Relaxed structures: R-3m CuAlO2(01-12) on Fm-3m PbTe(100)

5 cells of CuAlO2(01-12) on 4 of PbTe(100), with [20-2-1] along [001]; the film is strained by +2.7% and −1.0% in the plane and −0.2% along its normal. The learned potential PET-MAD placed the film on the substrate, for up to three pairs of terminations. DFT then relaxed up to 6 Å on each side of the interface, with the rest of the substrate held and the rest of the film rigid, and the same atoms of each slab alone.

The interface (40 Al, 40 Cu, 80 O, 28 Pb and 28 Te atoms), relaxed in r2SCAN+rVV10:
216
Lattice="4.6017 4.6017 0 -9.2034 9.2034 0 0 0 53.76" pbc="T T F"
Te 2.296 2.303 7.069
Te -2.306 6.905 7.069
Te 2.296 6.905 7.069
Te -2.306 11.506 7.069
Pb -0.006 0.011 7.219
Pb -4.607 4.613 7.219
Pb -0.006 4.613 7.219
Pb -4.607 9.214 7.219
Pb -2.298 2.302 10.191
Pb -6.9 6.903 10.191
Pb -2.298 6.903 10.191
Pb -6.9 11.505 10.191
Te 0 4.597 10.29
Te -4.602 9.199 10.29
Te 0 9.199 10.29
Te -4.602 13.801 10.29
Pb 0 0 13.584
Te -2.301 2.301 13.584
Te 2.301 2.301 13.584
Pb -4.602 4.602 13.584
Pb 0 4.602 13.584
Te -6.902 6.903 13.584
Te -2.301 6.902 13.584
Pb -4.602 9.203 13.584
Te 0 0 16.837
Pb -2.301 2.301 16.837
Pb 2.301 2.301 16.837
Te -4.602 4.602 16.837
Te 0 4.602 16.837
Pb -6.902 6.903 16.837
Pb -2.301 6.902 16.837
Te -4.602 9.203 16.837
Pb 0 0 20.091
Te -2.301 2.301 20.091
Te 2.301 2.301 20.091
Pb -4.602 4.602 20.091
Pb 0 4.602 20.091
Te -6.902 6.903 20.091
Te -2.301 6.902 20.091
Pb -4.602 9.203 20.091
Pb -2.381 6.754 23.336
Te -4.524 9.279 23.33
Te 0.039 0.066 23.353
Te -0.023 4.557 23.401
Pb 2.257 6.882 23.436
Pb -6.82 6.997 23.37
Te -0.101 9.115 23.408
Pb 2.368 2.377 23.47
Te -2.517 6.698 26.396
Te -6.728 7.07 26.45
Pb -4.496 9.375 26.371
Pb -8.925 9.221 26.541
Pb -0.243 4.567 26.639
Pb -0.279 8.887 26.577
Te 2.095 6.869 26.724
Te -6.721 11.591 26.729
O -0.326 2.073 29.235
O -1.228 4.859 29.178
O -3.145 10.376 29.23
O -4.065 13.151 29.165
O -2.138 7.679 29.323
Cu 1.364 2.649 29.697
Al -1.738 3.145 29.712
Cu 0.445 5.399 29.739
Cu -6.027 6.372 29.655
Cu -0.462 8.258 29.713
Cu -6.961 9.098 29.695
Al 3.789 5.023 29.823
Al -2.607 5.964 29.754
Al -3.555 8.709 29.822
Al -4.519 11.455 29.775
O -3.352 4.186 30.133
O -4.296 6.932 30.134
O 3.062 3.249 30.203
O 2.142 5.979 30.199
O -5.254 9.672 30.177
O -1.442 3.275 31.557
O 4.089 5.11 31.62
O -2.354 6.036 31.58
O -3.293 8.801 31.623
O -4.205 11.555 31.586
Al -2.973 4.295 32.046
Cu 0.246 3.83 32.068
Al 2.534 6.139 32.067
Cu -0.674 6.597 32.099
Al -3.915 7.046 32.054
Cu -7.121 7.509 32.081
Cu -1.601 9.366 32.104
Al -4.845 9.812 32.066
Cu -8.035 10.284 32.098
Al -5.755 12.574 32.073
O 1.922 4.398 32.586
O -4.511 5.315 32.567
O 1.007 7.167 32.573
O -5.443 8.071 32.578
O -6.356 10.84 32.587
O -1.62 1.685 33.896
O -2.537 4.442 33.889
O -3.459 7.199 33.892
O -4.381 9.963 33.898
O -5.299 12.723 33.901
Cu 0.069 2.243 34.418
Al 2.369 4.545 34.419
Cu -0.851 5.004 34.418
Al -4.073 5.465 34.419
Al 1.449 7.306 34.419
Cu -1.771 7.765 34.418
Al -4.994 8.226 34.419
Cu -8.214 8.685 34.418
Cu -2.692 10.526 34.418
Al -5.914 10.987 34.419
O 1.748 2.813 34.943
O 0.828 5.574 34.943
O -5.614 6.495 34.943
O -0.092 8.335 34.943
O -6.535 9.255 34.943
O -2.713 2.844 36.249
O 2.809 4.684 36.249
O -3.634 5.605 36.249
O -4.554 8.366 36.249
O -5.474 11.127 36.249
Cu -0.112 0.649 36.771
Al 2.188 2.951 36.772
Cu -1.032 3.41 36.771
Al 1.268 5.712 36.772
Cu -1.953 6.171 36.771
Al -5.175 6.632 36.772
Al 0.347 8.473 36.772
Cu -2.873 8.932 36.771
Al -6.095 9.393 36.772
Cu -3.793 11.693 36.771
O 0.647 3.98 37.296
O -0.274 6.741 37.296
O -6.716 7.661 37.296
O -1.194 9.502 37.296
O -7.636 10.422 37.296
O 2.628 3.09 38.602
O -3.815 4.01 38.602
O 1.707 5.851 38.602
O -4.735 6.771 38.602
O -5.655 9.532 38.602
Cu -1.214 1.815 39.124
Al 1.086 4.117 39.126
Cu -2.134 4.576 39.124
Al 0.166 6.878 39.126
Cu -3.054 7.337 39.124
Al -6.276 7.799 39.126
Al -0.754 9.639 39.126
Cu -3.975 10.098 39.124
Al -7.197 10.56 39.126
Cu -4.895 12.859 39.124
O 0.466 2.385 39.65
O -0.455 5.146 39.65
O -1.375 7.907 39.65
O -7.817 8.828 39.65
O -2.295 10.669 39.65
O 1.526 4.257 40.955
O -4.916 5.177 40.955
O 0.606 7.018 40.955
O -5.837 7.938 40.955
O -6.757 10.699 40.955
Al 0.905 2.523 41.479
Cu -2.315 2.982 41.477
Cu 3.207 4.823 41.477
Al -0.015 5.284 41.479
Cu -3.236 5.743 41.477
Al -0.936 8.045 41.479
Cu -4.156 8.504 41.477
Al -7.378 8.965 41.479
Al -1.856 10.806 41.479
Cu -5.076 11.265 41.477
O 0.292 0.785 41.998
O -0.628 3.546 41.998
O -1.549 6.308 41.998
O -2.469 9.069 41.998
O -3.389 11.829 41.998
O 1.343 2.668 43.317
O 0.422 5.429 43.317
O -6.02 6.35 43.317
O -0.498 8.19 43.317
O -6.94 9.111 43.317
Al 0.739 0.934 43.841
Cu 3.023 3.226 43.804
Al -0.181 3.695 43.841
Cu -3.42 4.146 43.804
Cu 2.102 5.987 43.804
Al -1.101 6.456 43.841
Cu -4.34 6.907 43.804
Al -2.022 9.217 43.841
Cu -5.261 9.668 43.804
Al -2.942 11.978 43.841
O -0.814 1.949 44.294
O -1.734 4.71 44.294
O -2.655 7.471 44.294
O -3.575 10.232 44.294
O -4.495 12.993 44.294
O 0.193 3.819 45.743
O -0.727 6.58 45.743
O -7.17 7.501 45.743
O -1.648 9.341 45.743
O -8.09 10.262 45.743
Al -0.573 2.032 46.115
Al -1.494 4.793 46.115
Al -2.414 7.554 46.115
Al -3.334 10.315 46.115
Al -4.255 13.076 46.115
Cu 1.912 4.39 46.181
Cu -4.53 5.31 46.181
Cu 0.992 7.151 46.181
Cu -5.451 8.071 46.181
Cu -6.371 10.832 46.181
O -1.926 3.114 46.689
O 3.596 4.955 46.689
O -2.846 5.875 46.689
O -3.767 8.636 46.689
O -4.687 11.397 46.689

The strained slab of R-3m CuAlO2(01-12) alone (40 Al, 40 Cu and 80 O atoms), relaxed in r2SCAN+rVV10:
160
Lattice="4.6017 4.6017 0 -9.2034 9.2034 0 0 0 30.72" pbc="T T F"
O -0.342 2.109 6.623
O -1.263 4.87 6.623
O -2.183 7.631 6.623
O -3.103 10.392 6.623
O -4.024 13.153 6.623
Cu 1.338 2.669 7.147
Cu 0.418 5.43 7.147
Cu -6.025 6.35 7.147
Cu -0.502 8.191 7.147
Cu -6.945 9.111 7.147
Al -1.692 3.193 7.2
Al 3.83 5.033 7.2
Al -2.613 5.954 7.2
Al -3.533 8.715 7.2
Al -4.453 11.476 7.2
O 3.06 3.243 7.567
O -3.382 4.163 7.567
O 2.14 6.004 7.567
O -4.303 6.925 7.567
O -5.223 9.686 7.567
O -1.449 3.274 9.013
O 4.074 5.115 9.013
O -2.369 6.035 9.013
O -3.289 8.796 9.013
O -4.21 11.557 9.013
Cu 0.236 3.836 9.509
Al -3.004 4.29 9.467
Al 2.519 6.131 9.467
Cu -0.684 6.597 9.509
Al -3.924 7.051 9.467
Cu -7.127 7.517 9.509
Cu -1.605 9.358 9.509
Al -4.844 9.812 9.467
Cu -8.047 10.278 9.509
Al -5.765 12.573 9.467
O 1.917 4.397 9.989
O -4.525 5.317 9.989
O 0.997 7.158 9.989
O -5.445 8.078 9.989
O -6.365 10.839 9.989
O -1.63 1.68 11.306
O -2.55 4.441 11.306
O -3.471 7.202 11.306
O -4.391 9.963 11.306
O -5.311 12.724 11.306
Cu 0.058 2.243 11.828
Al 2.358 4.545 11.83
Cu -0.862 5.004 11.828
Al -4.085 5.465 11.83
Al 1.438 7.306 11.83
Cu -1.783 7.765 11.828
Al -5.005 8.226 11.83
Cu -8.225 8.685 11.828
Cu -2.703 10.526 11.828
Al -5.925 10.987 11.83
O 1.737 2.813 12.354
O 0.817 5.574 12.354
O -5.626 6.494 12.354
O -0.104 8.335 12.354
O -6.546 9.255 12.354
O -2.724 2.843 13.659
O 2.798 4.684 13.659
O -3.645 5.604 13.659
O -4.565 8.365 13.659
O -5.485 11.126 13.659
Cu -0.123 0.648 14.182
Al 2.177 2.95 14.183
Cu -1.044 3.409 14.182
Al 1.256 5.711 14.183
Cu -1.964 6.17 14.182
Al -5.186 6.632 14.183
Al 0.336 8.472 14.183
Cu -2.884 8.931 14.182
Al -6.106 9.393 14.183
Cu -3.805 11.692 14.182
O 0.636 3.98 14.707
O -0.285 6.741 14.707
O -6.727 7.661 14.707
O -1.205 9.502 14.707
O -7.648 10.422 14.707
O 2.616 3.09 16.013
O -3.826 4.01 16.013
O 1.696 5.851 16.013
O -4.746 6.771 16.013
O -5.667 9.532 16.013
Cu -1.225 1.815 16.535
Al 1.075 4.117 16.536
Cu -2.145 4.576 16.535
Al 0.155 6.878 16.536
Cu -3.065 7.337 16.535
Al -6.288 7.798 16.536
Al -0.766 9.639 16.536
Cu -3.986 10.098 16.535
Al -7.208 10.559 16.536
Cu -4.906 12.859 16.535
O 0.454 2.385 17.06
O -0.466 5.146 17.06
O -1.386 7.907 17.06
O -7.829 8.828 17.06
O -2.307 10.668 17.06
O 1.515 4.256 18.366
O -4.928 5.177 18.366
O 0.594 7.017 18.366
O -5.848 7.938 18.366
O -6.768 10.699 18.366
Al 0.894 2.523 18.89
Cu -2.326 2.982 18.888
Cu 3.196 4.822 18.888
Al -0.026 5.284 18.89
Cu -3.247 5.743 18.888
Al -0.947 8.045 18.89
Cu -4.167 8.504 18.888
Al -7.389 8.965 18.89
Al -1.867 10.806 18.89
Cu -5.087 11.265 18.888
O 0.281 0.785 19.409
O -0.64 3.546 19.409
O -1.56 6.307 19.409
O -2.48 9.068 19.409
O -3.401 11.829 19.409
O 1.331 2.668 20.728
O 0.411 5.429 20.728
O -6.031 6.349 20.728
O -0.509 8.19 20.728
O -6.952 9.111 20.728
Cu 3.011 3.226 21.214
Cu -3.431 4.146 21.214
Cu 2.091 5.987 21.214
Cu -4.351 6.907 21.214
Cu -5.272 9.668 21.214
Al 0.728 0.934 21.252
Al -0.192 3.695 21.252
Al -1.113 6.456 21.252
Al -2.033 9.217 21.252
Al -2.953 11.978 21.252
O -0.825 1.949 21.704
O -1.746 4.71 21.704
O -2.666 7.471 21.704
O -3.586 10.232 21.704
O -4.507 12.993 21.704
O 0.182 3.819 23.154
O -0.739 6.58 23.154
O -7.181 7.5 23.154
O -1.659 9.341 23.154
O -8.101 10.261 23.154
Al -0.585 2.032 23.526
Al -1.505 4.793 23.526
Al -2.425 7.554 23.526
Al -3.346 10.315 23.526
Al -4.266 13.076 23.526
Cu 1.901 4.39 23.591
Cu -4.542 5.31 23.591
Cu 0.981 7.151 23.591
Cu -5.462 8.071 23.591
Cu -6.382 10.832 23.591
O -1.937 3.114 24.1
O 3.585 4.955 24.1
O -2.857 5.875 24.1
O -3.778 8.636 24.1
O -4.698 11.397 24.1
